Relaxed structures: Fm-3m LiBr(100) on P-3m1 AgScSe2(10-14)

4 cells of LiBr(100) on 1 of AgScSe2(10-14), with [011] along [1-210]; the film is strained by +1.0% and −2.6% in the plane and +0.7% along its normal. The learned potential PET-MAD placed the film on the substrate, for up to three pairs of terminations. DFT then relaxed up to 6 Å on each side of the interface, with the rest of the substrate held and the rest of the film rigid, and the same atoms of each slab alone.

The interface (15 Ag, 28 Br, 28 Li, 15 Sc and 30 Se atoms), relaxed in r2SCAN+rVV10:
116
Lattice="3.8851 0 0 0 14.9856 0 0 0 53.76" pbc="T T F"
Se 1.944 11.603 6.527
Ag 0.006 2.417 7.629
Sc 0.001 10.142 7.556
Se 0 14.815 7.878
Se 1.941 8.29 8.129
Sc 1.942 13.129 8.662
Ag 1.939 5.838 8.995
Se 1.945 3.062 9.313
Se 0.002 11.535 9.778
Ag 3.879 8.644 10.217
Sc 3.882 1.131 10.278
Se 3.884 5.879 10.967
Se 1.942 14.543 11.133
Sc 1.941 4.234 11.824
Ag 1.943 11.706 11.798
Se 1.942 8.931 12.361
Se 0 2.542 12.657
Sc 0 7.247 13.249
Ag 0 14.74 13.249
Se 0 11.952 13.841
Se 1.942 5.564 14.137
Ag 1.942 2.776 14.729
Sc 1.942 10.269 14.729
Se 1.942 14.974 15.321
Se 0 8.585 15.616
Ag 0 5.798 16.209
Sc 0 13.291 16.209
Se 0 3.01 16.801
Se 1.942 11.607 17.096
Sc 1.942 1.327 17.688
Ag 1.942 8.819 17.688
Se 1.942 6.032 18.28
Se 0 14.629 18.576
Sc 0 4.348 19.168
Ag 0 11.841 19.168
Se 0 9.054 19.76
Se 1.942 2.665 20.056
Sc 1.942 7.37 20.648
Ag 1.942 14.863 20.648
Se 1.942 12.075 21.24
Se 0 5.687 21.536
Ag 0 2.899 22.128
Sc 0 10.392 22.128
Se 0 0.111 22.72
Se 1.942 8.708 23.016
Ag 1.943 5.928 23.556
Sc 1.943 13.403 23.575
Se 1.943 3.055 24.142
Se 0 11.743 24.462
Sc 0.001 1.472 25.106
Ag 3.883 9.029 25.181
Se 0.001 6.242 25.521
Se 1.943 14.625 26.096
Sc 1.943 4.5 26.446
Ag 1.942 11.898 26.507
Se 0.001 2.901 27.362
Se 1.944 9.445 27.4
Ag 0.001 0.254 27.904
Sc 0.001 7.559 27.88
Se 1.944 5.95 28.593
Li 1.944 9.963 30.055
Br 0.002 11.816 30.476
Br 3.883 0.46 30.577
Br 0.002 8.168 30.714
Li 1.942 2.482 30.882
Li 1.943 13.518 30.874
Br 3.884 4.161 31.08
Li 1.94 6.01 31.054
Li 3.885 11.645 33.402
Li 3.884 8.076 33.546
Br 1.942 13.583 33.479
Li 3.884 0.463 33.634
Br 1.942 2.267 33.608
Li 3.884 4.223 33.607
Br 1.942 6.164 33.624
Br 1.942 9.887 33.552
Br 3.884 0.481 36.309
Li 1.942 2.354 36.309
Br 3.884 4.227 36.309
Li 1.942 6.1 36.309
Br 3.884 7.974 36.309
Li 1.942 9.847 36.309
Br 3.884 11.72 36.309
Li 1.942 13.593 36.309
Li 3.884 0.481 39.05
Br 1.942 2.354 39.05
Li 3.884 4.227 39.05
Br 1.942 6.1 39.05
Li 3.884 7.974 39.05
Br 1.942 9.847 39.05
Li 3.884 11.72 39.05
Br 1.942 13.593 39.05
Br 3.884 0.481 41.791
Li 1.942 2.354 41.791
Br 3.884 4.227 41.791
Li 1.942 6.1 41.791
Br 3.884 7.974 41.791
Li 1.942 9.847 41.791
Br 3.884 11.72 41.791
Li 1.942 13.593 41.791
Br 1.946 2.352 44.486
Br 1.946 6.098 44.486
Br 1.946 9.844 44.486
Br 1.946 13.591 44.486
Li 0.012 0.488 44.572
Li 0.012 4.234 44.572
Li 0.012 7.981 44.572
Li 0.012 11.727 44.572
Li 1.941 2.355 47.055
Li 1.941 6.101 47.055
Li 1.941 9.848 47.055
Li 1.941 13.594 47.055
Br 3.883 0.477 47.295
Br 3.883 4.223 47.295
Br 3.883 7.97 47.295
Br 3.883 11.716 47.295

The strained slab of Fm-3m LiBr(100) alone (28 Br and 28 Li atoms), relaxed in r2SCAN+rVV10:
56
Lattice="3.8851 0 0 0 14.9856 0 0 0 30.24" pbc="T T F"
Br 0.005 0.476 6.88
Br 0.009 4.223 6.875
Br 0.004 7.967 6.873
Br 0.004 11.713 6.882
Li 1.938 2.336 7.12
Li 1.944 6.097 7.119
Li 1.949 9.852 7.124
Li 1.949 13.588 7.125
Li 0.005 0.485 9.602
Li 0.002 4.231 9.58
Li 0.001 7.97 9.583
Li 0.006 11.717 9.605
Br 1.948 2.351 9.687
Br 1.948 6.098 9.686
Br 1.946 9.844 9.687
Br 1.947 13.589 9.688
Br 0.004 0.48 12.381
Li 1.946 2.353 12.381
Br 0.004 4.226 12.381
Li 1.946 6.099 12.381
Br 0.004 7.972 12.381
Li 1.946 9.846 12.381
Br 0.004 11.719 12.381
Li 1.946 13.592 12.381
Li 0.004 0.48 15.122
Br 1.946 2.353 15.122
Li 0.004 4.226 15.122
Br 1.946 6.099 15.122
Li 0.004 7.972 15.122
Br 1.946 9.846 15.122
Li 0.004 11.719 15.122
Br 1.946 13.592 15.122
Br 0.004 0.48 17.863
Li 1.946 2.353 17.863
Br 0.004 4.226 17.863
Li 1.946 6.099 17.863
Br 0.004 7.972 17.863
Li 1.946 9.846 17.863
Br 0.004 11.719 17.863
Li 1.946 13.592 17.863
Li 0.016 0.486 20.644
Br 1.95 2.35 20.559
Li 0.016 4.233 20.644
Br 1.95 6.097 20.559
Li 0.016 7.979 20.644
Br 1.95 9.843 20.559
Li 0.016 11.726 20.644
Br 1.95 13.589 20.559
Li 1.945 2.353 23.127
Li 1.945 6.1 23.127
Li 1.945 9.846 23.127
Li 1.945 13.593 23.127
Br 0.002 0.476 23.367
Br 0.002 4.222 23.367
Br 0.002 7.968 23.367
Br 0.002 11.715 23.367
